Relaxed structures from a DFT study of B on In's site at the P core of the Lomer edge dislocation in InP (F-43m)

They can include metastable forms and reference structures, such as a clean host or a free molecule. Learned potentials proposed many of the starting structures, and made any amorphous part.

The defect in the perfect supercell (BIn287P288), relaxed in r2SCAN:
576
Lattice="21.7031 -20.4618 0 21.7031 20.4618 0 0 0 16.707" pbc="T T T"
P 21.703 -17.905 -0.001
In 19.293 -13.647 -0.002
P 12.058 -11.091 0
P 19.298 -11.087 -0.001
In 14.47 -10.235 0
In 21.71 -10.23 -0.001
P 14.471 -7.675 0
P 21.718 -7.671 -0.001
In 9.642 -6.824 0
In 16.884 -6.821 0
P 9.644 -4.265 0
P 16.881 -4.262 0
P 24.119 -4.262 0
P 38.573 -4.266 0
In 4.819 -3.411 0
In 12.056 -3.41 0
In 19.292 -3.405 0
P 4.821 -0.852 0
P 12.056 -0.851 0
P 26.527 -0.852 0
P 40.987 -0.859 -0.001
P 19.289 -0.846 0.001
In 7.233 0.003 -0.001
In 14.467 0.004 0
In 21.702 0.003 0.001
P 7.236 2.563 -0.001
P 14.467 2.563 0
P 21.7 2.562 0.001
P 28.939 2.553 0
In 16.875 3.424 0.002
In 24.113 3.411 0.001
P 9.649 5.98 -0.001
P 16.873 5.985 0
P 24.111 5.97 0.001
P 31.352 5.952 -0.001
In 19.288 6.827 0
In 26.525 6.819 0.001
In 33.762 6.811 -0.001
P 12.057 9.39 0
P 19.284 9.384 0.002
P 26.522 9.378 0.001
In 21.696 10.232 0
In 28.936 10.225 0.001
P 21.685 12.79 0
P 28.932 12.785 0.001
In 24.1 13.64 0.002
P 24.109 16.198 0
In 34.959 -6.816 1.955
P 15.626 9.459 2.026
P 17.993 12.806 2.026
In 20.499 -17.051 2.087
P 20.504 -14.492 2.087
P 27.733 -14.493 2.087
In 15.676 -13.649 2.086
In 22.916 -13.637 2.086
P 15.678 -11.089 2.087
P 22.923 -11.078 2.085
P 30.145 -11.082 2.087
In 18.09 -10.233 2.087
In 25.338 -10.225 2.082
P 10.85 -7.677 2.09
P 18.094 -7.673 2.088
P 25.367 -7.667 2.075
P 32.562 -7.678 2.083
In 13.263 -6.822 2.089
In 20.508 -6.818 2.087
In 27.795 -6.823 2.056
P 6.025 -4.266 2.088
P 13.263 -4.263 2.089
P 20.499 -4.258 2.089
P 27.744 -4.266 2.082
P 34.974 -4.269 2.083
In 8.437 -3.411 2.088
In 15.675 -3.408 2.089
In 22.912 -3.408 2.088
In 30.155 -3.418 2.084
In 37.379 -3.41 2.09
P 1.199 -0.856 2.086
P 8.439 -0.852 2.087
P 30.151 -0.862 2.082
P 37.378 -0.855 2.087
P 15.673 -0.849 2.089
P 22.909 -0.85 2.09
In 32.579 -0.058 2.056
In 3.612 -0.002 2.087
In 10.85 0.005 2.087
In 18.083 0.01 2.091
In 25.322 0 2.09
In 39.788 -0.002 2.089
P 32.567 2.512 2.074
P 3.615 2.557 2.087
P 10.851 2.564 2.086
P 18.081 2.57 2.091
P 25.32 2.558 2.09
P 39.791 2.556 2.087
In 6.027 3.411 2.088
In 13.262 3.422 2.087
In 20.495 3.417 2.09
In 27.733 3.407 2.088
In 34.969 3.392 2.082
P 13.259 5.982 2.085
P 20.491 5.975 2.091
P 27.731 5.966 2.09
P 34.969 5.953 2.085
In 8.441 6.824 2.089
In 22.904 6.823 2.09
In 30.146 6.81 2.088
In 15.652 6.884 2.062
P 22.901 9.381 2.091
P 30.143 9.37 2.09
In 10.852 10.23 2.09
In 25.314 10.23 2.09
In 32.555 10.226 2.089
In 18.057 10.251 2.075
P 25.308 12.788 2.09
In 20.43 13.64 2.062
In 27.723 13.637 2.09
P 20.483 16.197 2.085
In 22.898 17.047 2.087
P 14.438 12.81 4.111
P 21.703 -17.904 4.176
In 24.115 -17.051 4.176
P 16.885 -14.495 4.176
P 24.117 -14.493 4.176
In 19.297 -13.64 4.175
In 26.528 -13.64 4.176
P 12.06 -11.091 4.176
P 19.3 -11.082 4.175
P 26.531 -11.083 4.176
In 14.472 -10.234 4.176
In 21.713 -10.228 4.174
In 28.943 -10.232 4.176
P 14.474 -7.675 4.177
P 21.725 -7.669 4.172
P 28.953 -7.674 4.173
In 9.64 -6.824 4.178
In 16.888 -6.82 4.178
In 24.144 -6.821 4.165
In 31.362 -6.821 4.174
P 9.643 -4.265 4.177
P 16.882 -4.261 4.178
P 24.123 -4.263 4.174
P 31.355 -4.266 4.176
P 38.58 -4.264 4.177
In 4.815 -3.415 4.176
In 12.055 -3.409 4.177
In 19.293 -3.403 4.179
In 26.536 -3.415 4.173
In 33.767 -3.422 4.174
P 4.818 -0.856 4.176
P 12.055 -0.85 4.176
P 26.534 -0.856 4.174
P 33.768 -0.866 4.173
P 40.994 -0.852 4.177
P 19.289 -0.843 4.181
In -0.001 0 4.176
In 7.23 -0.002 4.176
In 14.467 0.007 4.176
In 21.703 0.005 4.179
In 28.947 -0.006 4.172
In 36.176 -0.004 4.176
P 7.232 2.557 4.176
P 14.465 2.567 4.176
P 21.699 2.564 4.18
P 28.943 2.551 4.174
P 36.175 2.553 4.176
In 9.643 3.411 4.176
In 16.869 3.443 4.17
In 24.113 3.412 4.179
In 31.361 3.384 4.165
In 38.586 3.409 4.176
P 31.356 5.947 4.172
P 9.644 5.968 4.177
P 16.856 6.009 4.158
P 24.109 5.971 4.18
In 12.053 6.825 4.177
In 19.276 6.837 4.172
In 26.524 6.819 4.179
In 33.764 6.811 4.174
P 12.056 9.381 4.177
P 19.265 9.396 4.166
P 26.519 9.378 4.18
In 21.682 10.239 4.172
In 28.935 10.223 4.179
In 14.461 10.255 4.162
P 21.656 12.796 4.159
P 28.929 12.783 4.18
In 16.854 13.64 4.162
In 24.08 13.639 4.17
P 24.104 16.197 4.175
In 19.286 17.052 4.177
In 20.499 -17.051 6.265
P 20.5 -14.493 6.265
P 27.731 -14.495 6.265
In 15.679 -13.643 6.265
In 22.912 -13.64 6.265
P 15.681 -11.084 6.265
P 22.914 -11.082 6.265
P 30.144 -11.085 6.265
In 18.094 -10.23 6.265
In 25.327 -10.231 6.265
P 10.851 -7.678 6.265
P 18.102 -7.671 6.265
P 25.334 -7.673 6.265
P 32.561 -7.676 6.265
In 13.264 -6.822 6.265
In 20.518 -6.819 6.265
In 27.745 -6.822 6.265
In 34.971 -6.824 6.266
P 6.021 -4.267 6.265
P 13.263 -4.262 6.265
P 20.504 -4.259 6.265
P 27.739 -4.265 6.265
P 34.971 -4.268 6.265
In 8.434 -3.414 6.265
In 15.675 -3.406 6.265
In 22.917 -3.411 6.265
In 30.149 -3.414 6.265
In 37.38 -3.41 6.265
P 1.203 -0.854 6.265
P 8.436 -0.855 6.265
P 22.914 -0.852 6.265
P 30.149 -0.857 6.265
P 37.38 -0.853 6.265
P 15.673 -0.846 6.265
In 3.615 -0.002 6.265
In 10.848 0 6.265
In 18.08 0.023 6.265
In 25.328 -0.004 6.265
In 32.562 -0.011 6.265
In 39.79 0.001 6.265
P 32.562 2.546 6.265
P 3.616 2.556 6.265
P 10.849 2.558 6.265
P 18.071 2.587 6.265
P 25.324 2.555 6.265
P 39.791 2.558 6.265
In 6.027 3.409 6.265
In 13.259 3.416 6.265
In 20.489 3.424 6.265
In 27.738 3.404 6.265
In 34.971 3.405 6.265
P 13.259 5.973 6.265
P 20.48 5.984 6.265
P 27.734 5.963 6.265
P 34.971 5.964 6.265
In 8.439 6.82 6.265
In 15.664 6.844 6.265
In 22.896 6.829 6.265
In 30.151 6.801 6.265
P 15.654 9.404 6.265
P 22.888 9.388 6.265
P 30.146 9.364 6.265
In 10.851 10.229 6.265
In 18.07 10.242 6.265
In 25.304 10.232 6.265
In 32.556 10.224 6.265
P 18.053 12.798 6.265
P 25.288 12.791 6.265
In 20.47 13.642 6.265
In 27.709 13.635 6.265
P 20.49 16.2 6.265
In 22.901 17.051 6.265
P 19.289 -0.842 8.35
P 21.7 2.564 8.35
P 24.109 5.971 8.35
P 28.929 12.783 8.35
P 21.704 -17.904 8.354
In 24.115 -17.051 8.354
P 16.885 -14.495 8.354
P 24.117 -14.493 8.354
In 19.297 -13.64 8.355
In 26.528 -13.64 8.354
P 12.06 -11.091 8.354
P 19.3 -11.082 8.355
P 26.531 -11.083 8.354
In 14.472 -10.234 8.354
In 21.713 -10.228 8.356
In 28.943 -10.231 8.354
P 14.474 -7.675 8.353
P 21.725 -7.669 8.358
P 28.953 -7.674 8.357
In 9.64 -6.824 8.352
In 16.888 -6.82 8.352
In 24.144 -6.821 8.365
In 31.362 -6.821 8.356
P 9.643 -4.265 8.353
P 16.882 -4.261 8.353
P 24.123 -4.263 8.356
P 31.355 -4.266 8.354
P 38.58 -4.263 8.353
In 4.815 -3.415 8.354
In 12.055 -3.409 8.353
In 19.293 -3.403 8.351
In 26.536 -3.415 8.357
In 33.766 -3.422 8.356
P 4.818 -0.856 8.355
P 26.534 -0.856 8.356
P 33.768 -0.866 8.357
P 40.994 -0.852 8.353
P 12.055 -0.85 8.354
In -0.001 0 8.354
In 7.23 -0.002 8.354
In 14.467 0.007 8.354
In 21.703 0.005 8.351
In 28.947 -0.006 8.357
In 36.176 -0.004 8.354
P 7.232 2.557 8.354
P 14.465 2.567 8.355
P 28.943 2.551 8.356
P 36.175 2.553 8.354
In 9.643 3.411 8.354
In 16.869 3.443 8.361
In 24.113 3.412 8.351
In 31.361 3.384 8.365
In 38.586 3.409 8.354
P 31.356 5.947 8.358
P 9.644 5.968 8.354
P 16.856 6.01 8.372
In 12.053 6.825 8.354
In 19.276 6.837 8.358
In 26.524 6.819 8.351
In 33.764 6.811 8.356
P 12.056 9.381 8.353
P 19.265 9.396 8.364
P 26.52 9.378 8.35
In 21.682 10.239 8.358
In 28.935 10.223 8.351
In 14.461 10.255 8.369
P 14.438 12.81 8.42
P 21.656 12.796 8.372
In 16.855 13.64 8.369
In 24.08 13.639 8.361
P 24.104 16.197 8.355
In 19.286 17.052 8.354
In 20.499 -17.051 10.443
P 20.504 -14.492 10.443
P 27.733 -14.493 10.443
In 15.676 -13.649 10.444
In 22.916 -13.637 10.444
P 15.678 -11.089 10.443
P 22.923 -11.078 10.445
P 30.145 -11.082 10.443
In 18.09 -10.233 10.443
In 25.338 -10.225 10.448
P 10.85 -7.677 10.44
P 18.094 -7.673 10.442
P 32.563 -7.678 10.447
In 13.263 -6.822 10.441
In 20.507 -6.818 10.443
P 6.025 -4.266 10.442
P 13.263 -4.263 10.441
P 20.499 -4.258 10.441
P 27.744 -4.266 10.448
P 34.974 -4.269 10.447
In 8.437 -3.411 10.442
In 15.675 -3.408 10.441
In 22.912 -3.408 10.442
In 30.155 -3.418 10.446
In 37.379 -3.41 10.44
P 1.199 -0.856 10.444
P 8.439 -0.851 10.443
P 30.151 -0.862 10.448
P 37.378 -0.855 10.443
P 15.673 -0.849 10.441
P 22.909 -0.85 10.44
In 3.612 -0.002 10.443
In 10.85 0.005 10.443
In 18.083 0.01 10.44
In 25.322 0 10.441
In 39.788 -0.002 10.442
P 3.615 2.557 10.443
P 10.851 2.565 10.444
P 18.081 2.57 10.44
P 25.32 2.558 10.44
P 39.791 2.556 10.443
In 6.027 3.411 10.442
In 13.262 3.422 10.444
In 20.495 3.417 10.44
In 27.733 3.407 10.442
In 34.969 3.392 10.448
P 13.259 5.982 10.445
P 20.491 5.975 10.44
P 27.731 5.966 10.44
P 34.969 5.953 10.445
In 8.441 6.824 10.441
In 22.904 6.823 10.44
In 30.146 6.81 10.442
P 22.901 9.381 10.44
P 30.143 9.37 10.441
In 10.852 10.23 10.44
In 25.314 10.23 10.44
In 32.555 10.226 10.441
P 25.308 12.788 10.44
In 27.723 13.637 10.44
P 20.483 16.197 10.445
In 22.898 17.047 10.444
P 25.367 -7.667 10.456
In 27.795 -6.823 10.474
In 32.579 -0.058 10.474
P 32.567 2.512 10.456
In 15.652 6.884 10.469
P 15.626 9.46 10.504
In 18.057 10.251 10.456
P 17.993 12.806 10.504
In 20.43 13.64 10.468
In 34.96 -6.816 10.576
P 21.703 -17.905 12.531
In 24.116 -17.048 12.532
P 16.882 -14.507 12.532
P 24.125 -14.489 12.532
In 19.293 -13.647 12.532
In 26.538 -13.631 12.534
P 12.058 -11.091 12.53
P 19.298 -11.087 12.531
P 26.552 -11.072 12.535
In 14.47 -10.235 12.53
In 21.71 -10.23 12.531
In 28.966 -10.214 12.542
P 14.471 -7.675 12.53
P 21.718 -7.671 12.531
In 9.642 -6.824 12.53
In 16.884 -6.821 12.53
In 24.135 -6.82 12.532
P 9.644 -4.265 12.53
P 16.881 -4.262 12.53
P 24.119 -4.262 12.53
P 31.356 -4.268 12.538
P 38.573 -4.266 12.53
In 4.819 -3.411 12.53
In 12.056 -3.41 12.53
In 19.292 -3.405 12.53
In 26.531 -3.41 12.532
P 4.821 -0.852 12.531
P 12.056 -0.851 12.53
P 26.527 -0.853 12.53
P 40.987 -0.859 12.532
P 19.289 -0.846 12.529
In 7.233 0.003 12.531
In 14.467 0.004 12.53
In 21.702 0.003 12.529
In 28.94 -0.004 12.532
In 36.167 -0.033 12.541
In 43.399 -0.002 12.533
P 36.171 2.529 12.535
P 7.236 2.563 12.531
P 14.467 2.563 12.53
P 21.7 2.562 12.529
P 28.939 2.553 12.53
In 9.646 3.42 12.533
In 16.875 3.424 12.528
In 24.113 3.411 12.529
In 31.356 3.39 12.532
In 38.58 3.395 12.534
P 9.649 5.98 12.531
P 16.873 5.985 12.53
P 24.111 5.97 12.529
P 31.352 5.952 12.53
In 12.058 6.833 12.534
In 19.288 6.827 12.53
In 26.525 6.819 12.529
In 33.762 6.811 12.531
P 12.057 9.391 12.53
P 19.284 9.384 12.528
P 26.522 9.378 12.529
In 21.696 10.232 12.53
In 28.936 10.225 12.529
P 21.685 12.79 12.53
P 28.932 12.785 12.529
In 24.1 13.64 12.528
P 24.109 16.198 12.53
In 19.282 17.047 12.534
P 29.045 -7.659 12.565
In 31.491 -6.814 12.597
In 33.802 -3.546 12.596
P 33.783 -0.959 12.565
In 14.418 10.353 12.613
In 16.75 13.649 12.613
P 14.247 12.947 12.908
In 20.483 -17.07 14.619
P 20.496 -14.508 14.619
P 27.765 -14.463 14.619
In 15.675 -13.649 14.618
In 22.909 -13.645 14.619
P 15.677 -11.089 14.619
P 22.918 -11.085 14.619
P 30.228 -11.009 14.619
In 18.09 -10.233 14.619
In 25.332 -10.229 14.618
In 32.654 -10.112 14.619
P 10.85 -7.677 14.619
P 18.093 -7.673 14.619
P 25.35 -7.67 14.619
P 32.998 -7.516 14.619
In 13.263 -6.822 14.619
In 20.507 -6.819 14.618
In 27.769 -6.823 14.618
B 34.966 -6.819 14.62
P 34.967 -4.732 14.619
P 6.025 -4.265 14.619
P 13.262 -4.263 14.619
P 20.499 -4.259 14.619
P 27.736 -4.265 14.619
In 37.3 -3.543 14.619
In 8.438 -3.411 14.618
In 15.674 -3.408 14.619
In 22.911 -3.409 14.618
In 30.145 -3.412 14.618
P 37.337 -0.956 14.618
P 8.439 -0.852 14.619
P 22.908 -0.85 14.618
P 30.146 -0.856 14.618
P 1.207 -0.849 14.619
P 15.673 -0.849 14.619
In 39.748 -0.053 14.619
In 3.619 0.008 14.619
In 10.85 0.003 14.619
In 18.083 0.009 14.619
In 25.32 0.001 14.618
In 32.57 -0.036 14.618
P 32.562 2.527 14.618
P 39.774 2.517 14.619
P 3.628 2.57 14.619
P 10.851 2.562 14.619
P 18.08 2.569 14.619
P 25.319 2.559 14.618
In 6.041 3.434 14.619
In 13.262 3.415 14.619
In 20.494 3.415 14.619
In 27.732 3.407 14.618
In 34.968 3.395 14.618
P 13.262 5.974 14.619
P 20.494 5.973 14.619
P 27.731 5.966 14.618
P 34.968 5.955 14.618
In 15.668 6.835 14.619
In 22.906 6.822 14.618
In 30.146 6.81 14.618
In 8.476 6.879 14.619
P 15.671 9.393 14.619
P 22.903 9.38 14.619
P 30.143 9.37 14.618
In 18.083 10.234 14.619
In 25.316 10.231 14.618
In 32.555 10.226 14.618
P 18.072 12.788 14.619
P 25.308 12.789 14.618
In 20.483 13.644 14.619
In 27.724 13.638 14.619
P 20.494 16.2 14.619
In 22.906 17.054 14.619
P 14.247 12.947 16.332
In 31.491 -6.814 16.641
In 33.802 -3.546 16.641
In 14.418 10.352 16.625
In 16.75 13.649 16.625
In 24.116 -17.048 16.705
P 16.882 -14.506 16.705
P 24.125 -14.489 16.705
In 26.538 -13.631 16.703
P 26.552 -11.072 16.702
In 28.966 -10.214 16.696
P 29.045 -7.659 16.672
In 24.135 -6.82 16.705
P 31.356 -4.268 16.699
In 26.531 -3.41 16.705
P 33.784 -0.959 16.672
In 28.94 -0.004 16.705
In 36.167 -0.033 16.696
In 43.399 -0.002 16.704
P 36.172 2.529 16.702
In 9.646 3.42 16.705
In 31.356 3.39 16.705
In 38.58 3.395 16.704
In 12.058 6.833 16.703
In 19.282 17.047 16.703
